Relaxed point defects in GaS2 (P-1)

Each is one defect in a periodic cell, named by the atoms that it adds and removes. Nearby atoms may have rearranged, and its site needn't be the most stable one. Unless it was free, the lattice is the bulk crystal's, which may come from another functional.

One Ga vacancy (Ga15S32, charge +1), loosely relaxed in r2SCAN+rVV10:
47
Lattice="-3.5401 6.4159 -7.274 -8.2146 -1.9017 7.2335 -2.306 8.3036 7.2715" pbc="T T T"
S -5.12 6.768 -4.523
S -2.747 4.375 -2.7
Ga -4.911 7.921 -2.606
S -8.691 6.284 -0.656
S -4.208 6.587 -0.71
S -5.998 11.489 -0.555
S -7.203 3.032 0.586
S -1.347 3.22 0.558
S -7.901 7.791 0.576
S -4.316 8.06 0.646
S -5.327 13.14 0.577
S -3.637 2.957 0.673
Ga -7.194 1.79 2.413
Ga -7.956 6.459 2.351
Ga -4.26 6.668 2.417
Ga -8.73 11.591 2.382
Ga -4.991 11.9 2.362
Ga -3.45 1.504 2.55
S -10.471 10.04 2.644
S -6.768 10.356 2.606
S -5.414 0.298 2.724
S -5.969 5.194 2.708
S -2.382 5.337 2.711
S -9.613 5.05 2.77
S -7.913 7.647 4.422
S -4.308 7.656 4.524
S -7.235 2.58 4.611
S -3.511 2.625 4.6
Ga -9.85 6.322 4.592
S -8.769 12.436 4.568
Ga -9.059 1.133 4.794
Ga -6.13 6.236 4.793
S -11.62 7.645 4.838
Ga -6.829 11.194 4.789
Ga -5.342 1.212 4.886
Ga -2.452 6.266 4.876
Ga -10.515 10.905 4.852
S -9.475 4.908 6.489
S -8.964 -0.164 6.622
S -6.181 4.915 6.604
S -6.419 9.846 6.58
S -10.275 9.734 6.71
S -9.375 6.29 7.912
S -5.805 6.465 7.918
Ga -8.83 4.915 9.669
S -11.325 8.64 9.868
S -8.886 5.836 11.81

One Ga vacancy (Ga15S32, charge -1), loosely relaxed in r2SCAN+rVV10:
47
Lattice="-3.5401 6.4159 -7.274 -8.2146 -1.9017 7.2335 -2.306 8.3036 7.2715" pbc="T T T"
S -5.171 6.756 -4.569
S -2.771 4.434 -2.652
Ga -5.01 7.852 -2.564
S -8.967 6.295 -0.665
S -5.18 6.594 -0.699
S -0.807 1.809 -0.577
S -5.712 11.501 -0.611
S -7.123 2.968 0.568
S -1.416 3.265 0.626
S -4.49 8.08 0.608
S -3.725 2.918 0.656
S -8.288 7.757 0.679
Ga -4.248 6.752 2.333
Ga -7.225 1.762 2.427
Ga -7.983 6.345 2.365
Ga -8.673 11.688 2.408
Ga -4.991 11.932 2.41
Ga -3.502 1.469 2.515
S -10.404 10.137 2.648
S -5.45 0.263 2.733
S -5.925 5.203 2.687
S -2.324 5.451 2.677
S -6.739 10.376 2.663
S -9.549 4.834 2.81
S -7.951 7.505 4.42
S -3.589 2.679 4.489
S -4.286 7.671 4.5
S -7.237 2.626 4.595
S -8.749 12.478 4.626
Ga -9.863 6.055 4.708
S -11.598 7.477 4.661
Ga -9.072 1.22 4.83
Ga -6.098 6.2 4.807
Ga -10.504 10.935 4.847
Ga -6.818 11.227 4.816
Ga -5.353 1.244 4.884
Ga -2.43 6.307 4.851
S -6.417 9.806 6.536
S -9.599 4.831 6.596
S -5.901 4.968 6.639
S -10.144 9.687 6.641
S -13.255 11.226 7.794
S -8.972 6.372 7.87
S -5.213 6.535 7.872
Ga -8.764 5.052 9.617
S -11.341 8.635 9.93
S -8.847 5.878 11.825

One Ga vacancy (Ga15S32, charge -3), relaxed in r2SCAN+rVV10:
47
Lattice="-3.5401 6.4159 -7.274 -8.2146 -1.9017 7.2335 -2.306 8.3036 7.2715" pbc="T T T"
S -5.219 6.835 -4.524
S -2.768 4.316 -2.643
Ga -5.107 7.898 -2.537
S -8.791 6.331 -0.698
S -5.077 6.549 -0.729
S -5.886 11.563 -0.573
S -7.374 2.973 0.563
S -3.741 2.986 0.629
S -8.006 7.757 0.622
S -4.377 7.989 0.619
S -5.21 13.143 0.653
Ga -7.241 1.734 2.392
Ga -3.483 1.663 2.409
Ga -8.03 6.409 2.377
Ga -4.266 6.669 2.37
Ga -8.67 11.619 2.414
Ga -4.969 11.846 2.43
S -10.384 10.048 2.644
S -6.747 10.309 2.647
S -5.408 0.325 2.704
S -2.358 5.34 2.737
S -9.669 4.977 2.776
S -5.996 5.207 2.77
S -8.012 7.577 4.431
S -7.305 2.592 4.546
S -3.628 2.729 4.521
S -4.313 7.705 4.493
S -8.748 12.416 4.605
Ga -9.952 6.144 4.705
Ga -6.15 6.283 4.843
S -11.697 7.55 4.774
Ga -10.513 10.906 4.814
Ga -9.05 1.071 4.921
Ga -5.403 1.281 4.853
Ga -2.437 6.347 4.851
Ga -6.816 11.108 4.85
S -9.554 4.824 6.487
S -6.739 9.78 6.613
S -8.841 -0.111 6.721
S -5.974 5.013 6.65
S -10.462 9.696 6.655
S -8.236 1.613 7.68
S -8.995 6.282 7.878
S -5.302 6.539 7.941
Ga -8.794 4.885 9.571
S -11.341 8.571 9.88
S -8.847 5.865 11.732

One Ga vacancy (Ga15S32, charge -2, atomic moments summing to 0.6 μB), loosely relaxed in r2SCAN+rVV10:
47
Lattice="-3.5401 6.4159 -7.274 -8.2146 -1.9017 7.2335 -2.306 8.3036 7.2715" pbc="T T T"
S -5.216 6.794 -4.531
S -2.764 4.345 -2.616
Ga -5.086 7.877 -2.547
S -8.825 6.247 -0.785
S -5.207 6.605 -0.686
S -5.849 11.529 -0.592
S -7.309 2.951 0.544
S -3.682 3.026 0.642
S -8.424 7.711 0.633
S -4.506 8.079 0.628
S -5.15 13.113 0.62
Ga -4.27 6.734 2.343
Ga -7.217 1.735 2.389
Ga -3.447 1.67 2.403
Ga -8.059 6.326 2.358
Ga -8.669 11.69 2.413
Ga -4.982 11.88 2.446
S -10.413 10.131 2.625
S -5.386 0.33 2.66
S -5.988 5.23 2.701
S -2.352 5.415 2.681
S -6.76 10.351 2.663
S -9.618 4.822 2.831
S -8.038 7.533 4.382
S -3.597 2.738 4.502
S -4.313 7.689 4.498
S -7.233 2.612 4.56
S -8.755 12.431 4.63
Ga -9.94 6.065 4.708
S -11.656 7.501 4.726
Ga -5.333 1.263 4.799
Ga -6.16 6.262 4.805
Ga -2.444 6.321 4.842
Ga -10.516 10.906 4.825
Ga -9.029 1.152 4.883
Ga -6.826 11.137 4.864
S -9.624 4.819 6.568
S -5.981 5.024 6.637
S -10.39 9.665 6.641
S -6.564 9.798 6.602
S -8.758 -0.103 6.721
S -9.023 6.349 7.867
S -5.281 6.562 7.9
S -8.256 1.359 7.953
Ga -8.8 5.011 9.598
S -11.334 8.593 9.945
S -8.856 5.873 11.784

One S vacancy (Ga16S31, charge -2), relaxed in r2SCAN+rVV10:
47
Lattice="-3.5401 6.4159 -7.274 -8.2146 -1.9017 7.2335 -2.306 8.3036 7.2715" pbc="T T T"
S -5.155 7.001 -4.591
S -2.662 4.253 -2.611
Ga -5.1 7.931 -2.502
S -5.147 6.497 -0.775
S -0.696 1.289 -0.722
S -8.898 6.415 -0.595
S -5.842 11.628 -0.575
S -7.339 2.994 0.65
S -3.619 3.094 0.639
S -4.398 7.877 0.609
S -8.023 7.839 0.679
S -5.131 13.112 0.737
Ga -4.312 6.531 2.339
Ga -7.249 1.687 2.438
Ga -3.505 1.775 2.435
Ga -8.031 6.451 2.416
Ga -8.661 11.614 2.409
Ga -4.926 11.757 2.471
S -5.345 0.357 2.717
S -9.816 5.13 2.689
S -10.403 10.089 2.7
S -6.752 10.292 2.711
S -6.094 5.111 2.751
S -2.325 5.361 2.815
S -4.419 7.644 4.383
S -8.02 7.51 4.514
S -7.326 2.511 4.621
S -3.618 2.763 4.565
S -8.721 12.509 4.568
Ga -9.962 6.11 4.753
Ga -6.171 6.174 4.842
Ga -10.508 11.014 4.85
Ga -5.354 1.286 4.878
Ga -2.467 6.499 4.908
S -11.676 7.54 4.916
Ga -6.811 11.18 4.885
Ga -9.017 0.882 4.977
S -9.571 4.737 6.512
S -5.919 4.934 6.657
S -10.39 9.765 6.667
S -6.679 9.881 6.665
S -8.976 6.246 7.84
S -5.286 6.503 7.911
Ga -8.26 0.59 8.61
Ga -8.804 4.947 9.614
S -11.291 8.47 9.94
S -8.842 5.962 11.735

One S vacancy (Ga16S31, charge -4), loosely relaxed in r2SCAN+rVV10:
47
Lattice="-3.5401 6.4159 -7.274 -8.2146 -1.9017 7.2335 -2.306 8.3036 7.2715" pbc="T T T"
S -5.239 6.866 -4.557
S -2.68 4.412 -2.704
Ga -5.168 7.969 -2.558
Ga -8.563 6.867 -1.869
S -5.2 6.551 -0.736
S -5.826 11.52 -0.604
S -9.906 7.531 0.097
S -7.415 3.029 0.618
S -4.521 7.972 0.638
S -3.654 3.056 0.706
S -5.182 13.08 0.655
S -8.065 8.097 0.9
Ga -7.122 1.646 2.384
Ga -4.331 6.642 2.377
Ga -8.634 11.541 2.401
Ga -4.893 11.798 2.438
Ga -3.653 1.615 2.493
Ga -8.031 6.523 2.457
S -9.735 5.125 2.713
S -6.073 5.182 2.703
S -2.373 5.405 2.741
S -10.437 10.078 2.702
S -6.693 10.313 2.769
S -7.247 2.565 4.427
S -3.609 2.711 4.508
S -4.4 7.605 4.505
S -8.736 12.492 4.524
S -7.994 7.437 4.659
Ga -9.944 6.016 4.778
Ga -10.499 11.003 4.84
Ga -8.908 1.127 4.875
Ga -6.161 6.082 4.852
Ga -2.465 6.37 4.868
S -11.633 7.467 4.928
Ga -6.742 11.29 4.894
S -8.928 -0.329 6.452
S -9.652 4.647 6.57
S -5.917 4.792 6.63
S -10.381 9.769 6.649
S -6.686 9.943 6.619
S -8.975 6.206 7.808
S -5.282 6.377 7.869
Ga -8.663 0.878 8.63
S -7.716 8.519 9.499
Ga -8.816 4.983 9.627
S -11.314 8.505 9.891
S -8.879 5.917 11.767

One S vacancy (Ga16S31, charge -1, atomic moments summing to 0.6 μB), relaxed in r2SCAN+rVV10:
47
Lattice="-3.5401 6.4159 -7.274 -8.2146 -1.9017 7.2335 -2.306 8.3036 7.2715" pbc="T T T"
S -5.169 6.983 -4.57
S -2.659 4.267 -2.611
Ga -5.132 7.977 -2.465
S -8.797 6.354 -0.653
S -5.145 6.561 -0.742
S -0.661 1.365 -0.603
S -5.861 11.566 -0.568
S -3.633 3.116 0.624
S -8.122 7.88 0.626
S -4.418 7.973 0.628
S -7.357 2.959 0.665
S -5.109 13.039 0.729
Ga -11.723 6.503 1.518
Ga -7.242 1.652 2.448
Ga -3.528 1.814 2.414
Ga -8.009 6.537 2.383
Ga -4.302 6.619 2.354
Ga -8.653 11.605 2.398
Ga -4.911 11.701 2.484
S -9.856 5.198 2.615
S -5.318 0.343 2.699
S -6.108 5.187 2.72
S -10.413 10.093 2.681
S -6.752 10.27 2.719
S -2.344 5.382 2.762
S -3.629 2.776 4.544
S -8.036 7.531 4.495
S -4.385 7.643 4.453
S -7.285 2.531 4.631
S -8.72 12.5 4.563
S -11.704 7.588 4.73
Ga -9.974 6.169 4.751
Ga -6.171 6.192 4.845
Ga -10.505 11.002 4.847
Ga -5.339 1.256 4.854
Ga -2.445 6.419 4.896
Ga -6.816 11.175 4.88
Ga -8.993 0.974 5.049
S -9.634 4.78 6.489
S -5.949 4.939 6.652
S -10.393 9.742 6.662
S -6.66 9.88 6.658
S -8.98 6.272 7.817
S -5.293 6.498 7.904
Ga -8.802 4.971 9.595
S -11.269 8.437 10.056
S -8.853 5.938 11.741

One S vacancy (Ga16S31, charge -3, atomic moments summing to 0.7 μB), loosely relaxed in r2SCAN+rVV10:
47
Lattice="-3.5401 6.4159 -7.274 -8.2146 -1.9017 7.2335 -2.306 8.3036 7.2715" pbc="T T T"
S -5.183 6.961 -4.6
S -2.684 4.392 -2.646
Ga -5.149 7.96 -2.528
S -5.273 6.538 -0.746
S -5.806 11.575 -0.58
S -9.816 7.235 0.061
S -7.362 3.051 0.597
S -4.559 7.925 0.649
S -3.563 3.075 0.677
S -5.162 13.142 0.677
S -8.101 8.009 0.934
Ga -7.158 1.692 2.362
Ga -4.306 6.563 2.356
Ga -8.648 11.587 2.405
Ga -3.607 1.676 2.467
Ga -8.007 6.431 2.487
Ga -4.923 11.851 2.454
S -6.047 5.104 2.725
S -10.407 10.08 2.698
S -9.717 5.037 2.774
S -2.329 5.364 2.775
S -6.713 10.347 2.765
S -7.224 2.512 4.49
S -3.648 2.683 4.541
S -4.4 7.591 4.456
S -8.749 12.543 4.536
S -7.981 7.411 4.653
Ga -9.941 6.015 4.799
Ga -10.502 11.02 4.833
Ga -8.977 1.078 4.869
Ga -6.14 6.063 4.857
Ga -2.448 6.409 4.882
S -11.639 7.478 4.918
Ga -6.787 11.289 4.904
Ga -5.361 0.871 5.096
S -8.88 -0.422 6.407
S -9.676 4.664 6.603
S -10.357 9.779 6.64
S -6.65 9.942 6.635
S -5.896 4.798 6.656
S -9.002 6.221 7.847
S -5.293 6.415 7.869
Ga -8.654 0.781 8.554
Ga -8.793 4.963 9.633
S -7.698 8.575 9.622
S -11.32 8.552 9.883
S -8.859 5.944 11.761

One interstitial Ga atom (Ga17S32, charge +1), relaxed in r2SCAN+rVV10:
49
Lattice="-3.5401 6.4159 -7.274 -8.2146 -1.9017 7.2335 -2.306 8.3036 7.2715" pbc="T T T"
S -5.16 6.744 -4.435
S -2.747 4.285 -2.672
Ga -5.259 7.796 -2.351
S -8.914 6.408 -0.62
S -5.085 6.479 -0.6
S -5.852 11.537 -0.597
S -7.32 2.839 0.512
S -3.751 2.917 0.597
S -7.92 7.79 0.616
S -4.436 8.043 0.646
Ga -7.244 1.529 2.273
Ga -3.528 1.617 2.362
Ga -11.616 6.297 2.438
Ga -7.869 6.47 2.41
Ga -4.234 6.752 2.412
Ga -4.989 11.736 2.408
Ga -8.632 11.849 2.428
S -10.431 10.317 2.587
S -6.843 10.349 2.627
S -5.342 0.207 2.715
S -9.685 5.056 2.713
S -2.318 5.474 2.738
S -5.963 5.23 2.835
S -7.32 2.534 4.389
S -8.035 7.601 4.443
S -3.612 2.683 4.489
S -11.681 7.368 4.507
S -4.285 7.791 4.508
S -8.733 12.517 4.662
Ga -9.075 1.042 4.801
Ga -5.404 1.243 4.797
Ga -10.525 11.051 4.837
Ga -6.857 11.116 4.846
Ga -9.761 6.085 4.854
Ga -6.085 6.399 4.884
Ga -2.427 6.406 4.897
S -10.416 9.652 6.523
S -8.939 -0.282 6.593
S -9.545 4.817 6.642
S -6.747 9.734 6.56
S -5.893 5.278 6.769
Ga -6.558 2.692 7.311
S -8.982 6.433 7.867
S -13.251 11.136 7.864
S -8.625 1.212 8.016
S -5.132 6.827 7.978
Ga -8.855 5.169 9.666
S -11.352 8.416 9.928
S -8.874 5.99 11.85

One interstitial Ga atom (Ga17S32, charge +3), loosely relaxed in r2SCAN+rVV10:
49
Lattice="-3.5401 6.4159 -7.274 -8.2146 -1.9017 7.2335 -2.306 8.3036 7.2715" pbc="T T T"
S -5.199 6.869 -4.556
S -2.755 4.393 -2.751
Ga -5.28 7.82 -2.383
S -8.874 6.393 -0.644
S -5.22 6.571 -0.563
S -5.722 11.413 -0.645
S -8.076 7.95 0.518
S -7.282 2.923 0.6
S -3.639 3.109 0.62
S -5.118 13 0.585
S -4.431 8.104 0.653
Ga -7.214 1.588 2.34
Ga -3.562 1.783 2.377
Ga -11.678 6.446 2.423
Ga -7.953 6.628 2.438
Ga -4.26 6.788 2.409
Ga -4.99 11.721 2.373
Ga -8.598 11.641 2.479
S -5.306 0.26 2.644
S -9.755 5.187 2.587
S -6.074 5.296 2.646
S -10.446 10.162 2.649
S -2.363 5.439 2.699
S -6.783 10.246 2.728
S -7.254 2.573 4.516
S -3.64 2.725 4.514
S -11.705 7.393 4.536
S -8.016 7.481 4.604
S -4.342 7.617 4.609
S -8.731 12.542 4.593
Ga -9.098 1.169 4.77
Ga -5.364 1.196 4.753
Ga -9.839 6.007 4.825
Ga -6.136 6.146 4.827
Ga -2.438 6.287 4.873
Ga -6.808 11.19 4.889
Ga -10.548 11.16 5.007
S -8.826 -0.128 6.568
S -9.652 4.696 6.594
S -5.602 4.788 6.642
S -10.294 9.696 6.604
S -6.565 9.868 6.632
Ga -6.586 2.786 7.769
S -8.883 6.266 7.774
S -8.565 1.435 7.887
S -5.317 6.409 7.9
Ga -8.884 5.088 9.63
S -11.321 8.459 9.955
S -8.899 5.949 11.795

One interstitial Ga atom (Ga17S32, charge -1), loosely relaxed in r2SCAN+rVV10:
49
Lattice="-3.5401 6.4159 -7.274 -8.2146 -1.9017 7.2335 -2.306 8.3036 7.2715" pbc="T T T"
S -5.033 6.818 -4.59
S -2.683 4.497 -2.834
Ga -5.125 7.642 -2.404
S -9.145 6.074 -0.771
S -0.972 1.879 -0.71
S -5.829 11.345 -0.67
S -5.201 6.48 -0.515
Ga -10.327 7.508 0.544
S -7.443 2.994 0.641
S -4.496 8.121 0.612
S -5.29 12.924 0.606
S -3.819 3.167 0.85
S -8.287 8.57 0.986
Ga -8.535 10.685 2.193
Ga -7.027 1.585 2.275
Ga -3.415 1.703 2.448
Ga -11.371 6.352 2.376
Ga -4.238 6.912 2.443
Ga -4.9 11.676 2.379
Ga -7.927 6.884 2.477
S -5.189 0.199 2.634
S -6.068 5.516 2.644
S -2.468 5.418 2.665
S -9.376 5.083 2.898
S -10.643 9.851 2.887
S -6.408 10.055 3.038
S -8.69 12.354 4.264
S -7.067 2.554 4.373
S -3.513 2.534 4.623
S -11.658 7.28 4.578
Ga -8.976 1.274 4.742
S -7.968 7.661 4.724
S -4.264 7.68 4.666
Ga -2.418 6.248 4.848
Ga -5.315 1.061 4.858
Ga -9.684 6.111 4.924
Ga -6.094 6.264 4.872
Ga -10.486 11.064 4.855
Ga -6.742 11.32 4.941
S -6.05 4.739 6.466
S -10.441 9.781 6.642
S -9.741 4.857 6.722
S -6.786 10.037 6.751
S -8.783 1.962 7.174
S -5.301 5.936 8.007
S -8.921 6.309 7.981
Ga -8.808 4.912 9.675
S -11.19 8.503 9.883
S -8.924 5.867 11.76

One interstitial Ga atom (Ga17S32, charge -3), relaxed in r2SCAN+rVV10:
49
Lattice="-3.5401 6.4159 -7.274 -8.2146 -1.9017 7.2335 -2.306 8.3036 7.2715" pbc="T T T"
S -5.013 6.878 -4.591
S -6.389 4.288 -2.597
S -2.823 4.34 -2.604
Ga -5.061 7.699 -2.408
S -9.23 6.144 -0.79
S -0.935 1.739 -0.631
S -5.347 6.434 -0.569
S -5.855 11.427 -0.571
S -8.478 8.945 0.304
S -7.347 3.019 0.673
S -3.82 2.997 0.671
Ga -10.274 7.588 0.693
S -5.265 13.029 0.664
S -4.662 7.908 0.772
Ga -7.546 6.448 1.484
Ga -8.479 10.713 1.684
Ga -7.1 1.705 2.429
Ga -3.43 1.707 2.425
Ga -4.141 6.497 2.416
Ga -11.147 6.229 2.484
Ga -4.984 11.82 2.504
S -2.198 5.265 2.725
S -5.263 0.346 2.814
S -10.411 9.997 2.864
S -6.581 10.162 2.874
S -9.513 4.7 3.016
S -5.657 4.935 2.962
S -7.985 7.641 4.447
S -7.229 2.639 4.542
S -3.413 2.654 4.55
S -4.185 7.651 4.491
S -11.527 7.249 4.634
Ga -6.128 6.359 4.69
Ga -9.049 1.215 4.875
Ga -9.485 6.007 4.863
Ga -2.365 6.242 4.852
Ga -10.385 11.156 4.89
Ga -6.942 11.195 4.93
Ga -5.306 1.388 5.091
S -6.427 5.263 6.602
S -10.433 9.84 6.678
S -6.815 9.782 6.657
S -9.805 4.862 6.762
S -8.866 1.789 7.364
S -9.215 6.349 8.092
S -5.366 6.296 8.055
Ga -8.697 4.922 9.685
S -11.275 8.621 9.938
S -8.879 5.863 11.774

One interstitial Ga atom (Ga17S32, charge +2, atomic moments summing to 0.7 μB), loosely relaxed in r2SCAN+rVV10:
49
Lattice="-3.5401 6.4159 -7.274 -8.2146 -1.9017 7.2335 -2.306 8.3036 7.2715" pbc="T T T"
S -5.202 6.776 -4.491
S -2.737 4.326 -2.708
Ga -5.273 7.788 -2.366
S -0.747 1.626 -0.658
S -8.944 6.432 -0.595
S -5.166 6.516 -0.573
S -5.724 11.486 -0.65
S -7.294 2.926 0.585
S -3.741 3.026 0.632
S -8.048 7.923 0.592
S -4.406 8.074 0.623
Ga -7.232 1.587 2.326
Ga -3.546 1.699 2.394
Ga -11.651 6.334 2.424
Ga -7.917 6.587 2.411
Ga -4.243 6.785 2.395
Ga -8.649 11.734 2.44
Ga -4.984 11.714 2.389
S -9.706 5.116 2.633
S -5.334 0.242 2.676
S -6.022 5.289 2.723
S -2.338 5.475 2.722
S -10.449 10.232 2.667
S -6.818 10.302 2.687
S -7.288 2.538 4.494
S -3.624 2.696 4.521
S -11.681 7.339 4.525
S -8.036 7.536 4.544
S -4.318 7.746 4.532
S -8.74 12.548 4.619
Ga -9.081 1.066 4.791
Ga -5.382 1.202 4.788
Ga -9.788 6.002 4.836
Ga -6.109 6.293 4.846
Ga -2.438 6.391 4.884
Ga -10.537 11.099 4.91
Ga -6.849 11.179 4.864
S -9.535 4.712 6.617
S -5.589 5.04 6.626
S -10.302 9.706 6.589
S -6.67 9.827 6.611
Ga -6.74 2.768 7.475
S -8.845 6.313 7.794
S -13.227 11.106 7.835
S -5.146 6.62 7.92
S -8.744 1.244 7.97
Ga -8.852 5.135 9.661
S -11.317 8.435 9.932
S -8.883 5.996 11.83

One interstitial Ga atom (Ga17S32, charge -2, atomic moments summing to 0.7 μB), relaxed in r2SCAN+rVV10:
49
Lattice="-3.5401 6.4159 -7.274 -8.2146 -1.9017 7.2335 -2.306 8.3036 7.2715" pbc="T T T"
S -5.013 6.816 -4.555
S -2.759 4.445 -2.677
S -6.413 4.365 -2.575
Ga -5.091 7.66 -2.373
S -9.217 6.019 -0.666
S -0.944 1.825 -0.634
S -5.785 11.419 -0.597
S -5.331 6.494 -0.47
S -8.381 8.746 0.538
S -5.26 13.04 0.637
S -7.274 2.997 0.698
Ga -10.36 7.615 0.697
S -4.566 8.042 0.74
S -3.797 3.029 0.777
Ga -7.742 6.248 1.455
Ga -8.505 10.626 1.781
Ga -7.063 1.601 2.395
Ga -4.174 6.677 2.438
Ga -3.436 1.646 2.457
Ga -11.268 6.268 2.465
Ga -4.994 11.823 2.465
S -2.31 5.312 2.732
S -5.234 0.202 2.775
S -5.856 5.182 2.781
S -9.425 4.872 2.907
S -10.45 9.977 2.938
S -6.577 10.203 2.959
S -7.124 2.529 4.514
S -3.492 2.553 4.605
S -11.597 7.254 4.614
S -7.999 7.735 4.582
S -4.229 7.685 4.561
Ga -6.194 6.415 4.723
Ga -9.039 1.224 4.814
Ga -9.516 6.112 4.843
Ga -2.408 6.267 4.869
Ga -10.407 11.217 4.914
Ga -5.292 1.14 5.026
Ga -6.919 11.328 4.966
S -6.141 4.97 6.411
S -9.761 4.877 6.682
S -10.442 9.887 6.688
S -6.769 9.888 6.675
S -8.863 1.908 7.287
S -5.347 6.122 7.969
S -9.024 6.305 8.01
Ga -8.734 4.892 9.674
S -11.288 8.594 9.905
S -8.916 5.889 11.74

One interstitial S atom (Ga16S33, charge +2), loosely relaxed in r2SCAN+rVV10:
49
Lattice="-3.5401 6.4159 -7.274 -8.2146 -1.9017 7.2335 -2.306 8.3036 7.2715" pbc="T T T"
S -5.016 6.896 -4.599
S -6.323 4.431 -2.676
S -2.69 4.372 -2.664
Ga -5.122 7.785 -2.424
S -8.937 5.939 -0.839
S -5.554 11.45 -0.66
S -0.907 1.643 -0.633
S -5.286 6.534 -0.572
S -8.196 7.329 0.532
S -3.709 3.024 0.679
S -7.048 3.092 0.72
S -4.727 8.058 0.756
S -9.902 8.205 1.221
Ga -11.416 6.661 2.276
Ga -7.206 1.666 2.424
Ga -7.841 6.056 2.441
Ga -4.258 6.704 2.424
Ga -8.651 11.766 2.45
Ga -5.011 11.797 2.404
Ga -3.476 1.58 2.486
S -5.33 0.229 2.618
S -9.79 4.927 2.734
S -2.305 5.489 2.702
S -6.81 10.337 2.738
S -5.853 5.014 2.831
S -10.516 10.458 2.899
S -7.945 7.381 4.368
S -11.642 7.439 4.496
S -7.236 2.456 4.646
S -3.613 2.579 4.573
S -4.358 7.622 4.575
Ga -9.074 1.06 4.771
Ga -5.374 1.069 4.804
Ga -9.799 6.033 4.819
Ga -6.831 11.293 4.848
Ga -6.079 6.099 4.929
Ga -2.452 6.333 4.9
Ga -10.56 11.44 4.986
S -6.43 9.893 6.606
S -9.991 9.993 6.592
S -9.771 4.835 6.664
S -5.949 4.913 6.769
S -9.387 1.324 7.805
S -9.075 6.447 7.825
S -13.185 11.143 7.817
S -5.15 6.528 7.867
Ga -8.863 5.245 9.656
S -11.314 8.522 9.881
S -9.058 6.112 11.837

One interstitial S atom (Ga16S33, charge -2), loosely relaxed in r2SCAN+rVV10:
49
Lattice="-3.5401 6.4159 -7.274 -8.2146 -1.9017 7.2335 -2.306 8.3036 7.2715" pbc="T T T"
S -5.217 6.841 -4.603
S -2.809 4.288 -2.663
Ga -5.395 7.552 -2.394
S -8.806 6.208 -0.69
S -0.782 1.62 -0.626
S -5.065 6.272 -0.612
S -5.634 11.481 -0.623
S -7.331 2.886 0.522
S -7.84 7.659 0.458
S -3.731 3.012 0.633
S -4.452 7.851 0.628
Ga -7.327 1.576 2.313
Ga -3.566 1.678 2.391
Ga -4.282 6.563 2.412
Ga -5.082 11.776 2.428
Ga -8.667 11.918 2.387
Ga -11.442 6.705 2.506
Ga -8.056 6.704 2.514
S -6.909 10.342 2.636
S -5.419 0.246 2.656
S -5.984 5.068 2.717
S -2.216 5.497 2.666
S -9.737 5.042 2.805
S -9.73 8.189 3.202
S -7.387 2.467 4.5
S -4.247 7.533 4.535
S -3.736 2.563 4.553
S -8.705 12.564 4.612
S -12.087 7.26 4.727
Ga -10.594 11.191 4.724
Ga -9.167 0.999 4.829
Ga -5.507 1.116 4.837
Ga -9.775 6.446 4.784
S -7.496 7.339 4.795
Ga -5.9 5.846 4.875
Ga -2.354 6.323 4.854
Ga -6.9 11.089 4.853
S -10.33 9.765 6.408
S -9.593 5.054 6.547
S -6.677 9.775 6.61
S -5.613 4.734 6.748
S -5.106 6.541 7.727
S -8.263 1.27 7.801
S -9.09 6.661 7.781
S -13.259 11.16 7.871
Ga -9.007 5.478 9.624
S -7.088 4.299 9.736
S -11.44 8.441 9.909
S -8.981 6.095 11.883

One interstitial S atom (Ga16S33, charge -4), loosely relaxed in r2SCAN+rVV10:
49
Lattice="-3.5401 6.4159 -7.274 -8.2146 -1.9017 7.2335 -2.306 8.3036 7.2715" pbc="T T T"
S -3.974 5.604 -5.359
S -5.73 7.198 -4.007
S -2.685 4.378 -2.426
Ga -5.457 8.505 -2.05
S -0.698 1.439 -0.799
S -8.647 6.454 -0.756
S -5.682 10.384 -0.711
S -5.023 6.774 -0.647
S -3.659 3.131 0.517
S -7.319 2.98 0.559
S -8.116 7.993 0.583
S -4.105 7.994 0.744
Ga -4.931 10.809 1.32
Ga -8.569 11.647 2.328
Ga -7.374 1.701 2.371
Ga -3.814 2.058 2.423
Ga -11.714 5.902 2.364
Ga -7.905 6.722 2.388
S -5.474 0.433 2.641
Ga -4.069 6.705 2.562
S -10.366 10.17 2.589
S -6.014 5.4 2.7
S -2.266 5.358 2.656
S -6.757 10.235 2.677
S -9.404 5.08 2.812
S -11.556 7.335 4.25
S -4.569 8.049 4.334
S -4.116 3.131 4.41
S -7.489 2.542 4.539
S -8.059 7.724 4.518
S -8.609 12.487 4.523
Ga -10.428 11.084 4.745
Ga -9.253 1.014 4.789
Ga -5.513 1.375 4.794
Ga -9.711 6.127 4.838
Ga -6.108 6.497 4.8
Ga -6.66 11.229 4.777
Ga -2.562 6.427 5.822
S -5.991 5.093 6.501
S -9.474 4.858 6.635
S -10.357 9.767 6.567
S -6.71 9.89 6.57
S -4.888 6.426 7.728
S -8.228 0.894 7.886
S -8.833 6.352 7.957
S -12.952 11.167 8.097
Ga -8.856 5.01 9.757
S -11.283 8.387 9.889
S -8.672 6.004 11.793
